Relaxed structures: I41/a BaWO4(001) on Fd-3m Si(110)

2 cells of BaWO4(001) on 3 of Si(110), with [100] along [001]; the film is strained by +2.7% and −3.2% in the plane and +0.3% along its normal. The learned potential PET-MAD placed the film on the substrate, for up to three pairs of terminations. DFT then relaxed up to 6 Å on each side of the interface, with the rest of the substrate held and the rest of the film rigid, and the same atoms of each slab alone.

The interface (12 Ba, 6 H, 48 O, 72 Si and 12 W atoms), relaxed in r2SCAN+rVV10:
150
Lattice="0 5.431 0 -11.5209 0 0 0 0 56" pbc="T T F"
H -11.513 2.223 7.008
H -7.673 2.223 7.008
H -3.832 2.223 7.008
H -9.589 4.58 7.008
H -5.749 4.58 7.008
H -1.909 4.58 7.008
Si -9.593 0.02 8.223
Si -5.753 0.02 8.223
Si -1.913 0.02 8.223
Si -11.513 1.355 8.224
Si -7.672 1.355 8.224
Si -3.832 1.355 8.224
Si -11.515 2.723 10.124
Si -7.675 2.723 10.124
Si -3.834 2.723 10.124
Si -9.594 4.077 10.122
Si -5.754 4.077 10.122
Si -1.914 4.077 10.122
Si -9.599 0.004 12.038
Si -5.758 0.004 12.038
Si -1.918 0.004 12.038
Si -11.517 1.359 12.036
Si -7.677 1.359 12.036
Si -3.836 1.359 12.036
Si -7.681 2.716 13.951
Si -3.84 2.716 13.951
Si 0 2.716 13.951
Si -9.601 4.073 13.951
Si -5.76 4.073 13.951
Si -1.92 4.073 13.951
Si -9.601 0 15.871
Si -5.76 0 15.871
Si -1.92 0 15.871
Si -7.681 1.358 15.871
Si -3.84 1.358 15.871
Si 0 1.358 15.871
Si -7.681 2.716 17.791
Si -3.84 2.716 17.791
Si 0 2.716 17.791
Si -9.601 4.073 17.791
Si -5.76 4.073 17.791
Si -1.92 4.073 17.791
Si -9.601 0 19.711
Si -5.76 0 19.711
Si -1.92 0 19.711
Si -7.681 1.358 19.711
Si -3.84 1.358 19.711
Si 0 1.358 19.711
Si -7.681 2.716 21.631
Si -3.84 2.716 21.631
Si 0 2.716 21.631
Si -9.601 4.073 21.631
Si -5.76 4.073 21.631
Si -1.92 4.073 21.631
Si -9.601 0 23.552
Si -5.76 0 23.552
Si -1.92 0 23.552
Si -7.681 1.358 23.552
Si -3.84 1.358 23.552
Si 0 1.358 23.552
Si -11.519 2.715 25.473
Si -7.684 2.704 25.499
Si -3.847 2.714 25.472
Si -9.607 4.077 25.498
Si -5.765 4.063 25.456
Si -1.917 4.065 25.458
Si -1.929 0.019 27.347
Si -9.642 0.038 27.424
Si -7.662 1.3 27.419
Si -3.849 1.353 27.384
Si -0.033 1.418 27.43
Si -5.732 5.371 27.388
Si -7.594 2.817 29.207
Si -2.016 4.1 29.242
Si -9.651 3.989 29.252
Si -3.777 2.53 29.398
Si -5.677 4.146 29.377
Si -0.082 2.624 29.458
O -2.231 5.13 30.57
O -7.734 1.978 30.79
O -9.438 4.894 30.806
W -2.815 1.139 31.748
W -8.591 0.742 31.815
O -2.787 2.873 32.197
Ba -5.424 3.499 32.328
Ba -0.276 3.849 32.282
O -4.401 0.732 32.436
O -9.806 1.506 32.827
O -7.384 0.072 32.911
O -1.45 0.664 32.887
O -7.238 2.896 34.425
O -9.833 4.291 34.372
O -1.352 3.015 34.544
O -4.085 4.301 34.465
Ba -11.43 0.924 35.273
Ba -5.684 0.861 35.325
W -8.542 3.627 35.401
W -2.757 3.632 35.438
O -9.305 2.37 36.408
O -3.545 2.37 36.408
O -7.803 4.917 36.405
O -2.042 4.917 36.405
O -6.428 2.373 37.515
O -0.668 2.373 37.515
O -10.683 4.917 37.524
O -4.922 4.917 37.524
Ba -8.554 0.926 38.547
Ba -2.793 0.926 38.547
W -11.436 3.642 38.524
W -5.676 3.642 38.524
O -10.147 2.961 39.545
O -4.386 2.961 39.545
O -6.97 4.315 39.545
O -1.209 4.315 39.545
O -10.143 0.247 40.683
O -4.383 0.247 40.683
O -6.967 1.601 40.685
O -1.207 1.601 40.685
W -11.433 0.926 41.703
W -5.673 0.926 41.703
Ba -8.554 3.641 41.683
Ba -2.794 3.641 41.683
O -10.683 2.201 42.707
O -4.922 2.201 42.707
O -6.425 5.086 42.71
O -0.664 5.086 42.71
O -7.803 2.202 43.825
O -2.042 2.202 43.825
O -9.309 5.088 43.817
O -3.548 5.088 43.817
W -8.555 0.926 44.826
W -2.795 0.926 44.826
Ba -11.434 3.642 44.833
Ba -5.673 3.642 44.833
O -7.263 0.189 45.813
O -1.502 0.189 45.813
O -9.847 1.663 45.814
O -4.086 1.663 45.814
O -9.871 4.452 46.935
O -4.11 4.452 46.935
O -7.227 2.836 46.951
O -1.467 2.836 46.951
W -8.552 3.648 47.869
W -2.792 3.648 47.869
Ba -11.429 0.927 47.971
Ba -5.668 0.927 47.971
O -9.367 2.452 48.883
O -3.607 2.452 48.883
O -7.75 4.855 48.878
O -1.989 4.855 48.878

The strained slab of I41/a BaWO4(001) alone (12 Ba, 48 O and 12 W atoms), relaxed in r2SCAN+rVV10:
72
Lattice="0 5.431 0 -11.5209 0 0 0 0 30.72" pbc="T T F"
O -7.766 2.101 6.61
O -2.003 2.099 6.61
O -9.372 5.144 6.61
O -3.609 5.142 6.61
Ba -11.432 3.603 7.514
Ba -5.672 3.604 7.514
W -8.557 0.899 7.631
W -2.796 0.898 7.631
O -7.231 0.08 8.543
O -1.47 0.079 8.545
O -9.865 1.712 8.575
O -4.105 1.711 8.572
O -7.264 2.864 9.656
O -1.504 2.864 9.655
O -9.842 4.351 9.653
O -4.082 4.351 9.653
Ba -11.438 0.887 10.649
Ba -5.677 0.886 10.648
W -8.557 3.603 10.646
W -2.797 3.603 10.646
O -9.31 2.331 11.654
O -3.55 2.331 11.654
O -7.807 4.878 11.651
O -2.047 4.878 11.651
O -6.433 2.333 12.761
O -0.673 2.333 12.761
O -10.688 4.878 12.769
O -4.927 4.878 12.769
Ba -8.559 0.887 13.792
Ba -2.798 0.887 13.792
W -11.441 3.603 13.77
W -5.681 3.603 13.77
O -10.152 2.922 14.79
O -4.391 2.922 14.79
O -6.974 4.276 14.79
O -1.214 4.276 14.79
O -10.148 0.208 15.929
O -4.388 0.208 15.929
O -6.972 1.561 15.93
O -1.212 1.561 15.93
W -11.438 0.887 16.949
W -5.678 0.887 16.949
Ba -8.559 3.602 16.928
Ba -2.799 3.602 16.928
O -10.688 2.162 17.952
O -4.927 2.162 17.952
O -6.43 5.046 17.955
O -0.669 5.046 17.955
O -7.808 2.163 19.071
O -2.047 2.163 19.071
O -9.313 5.049 19.062
O -3.553 5.049 19.062
W -8.56 0.887 20.071
W -2.8 0.887 20.071
Ba -11.439 3.603 20.079
Ba -5.678 3.603 20.079
O -7.268 0.15 21.058
O -1.507 0.15 21.058
O -9.852 1.623 21.06
O -4.091 1.623 21.06
O -7.232 2.797 22.197
O -1.472 2.797 22.197
O -9.876 4.413 22.181
O -4.115 4.413 22.181
W -8.557 3.609 23.115
W -2.797 3.609 23.115
Ba -11.434 0.888 23.217
Ba -5.673 0.888 23.217
O -9.372 2.413 24.128
O -3.612 2.413 24.128
O -7.755 4.816 24.123
O -1.994 4.816 24.123
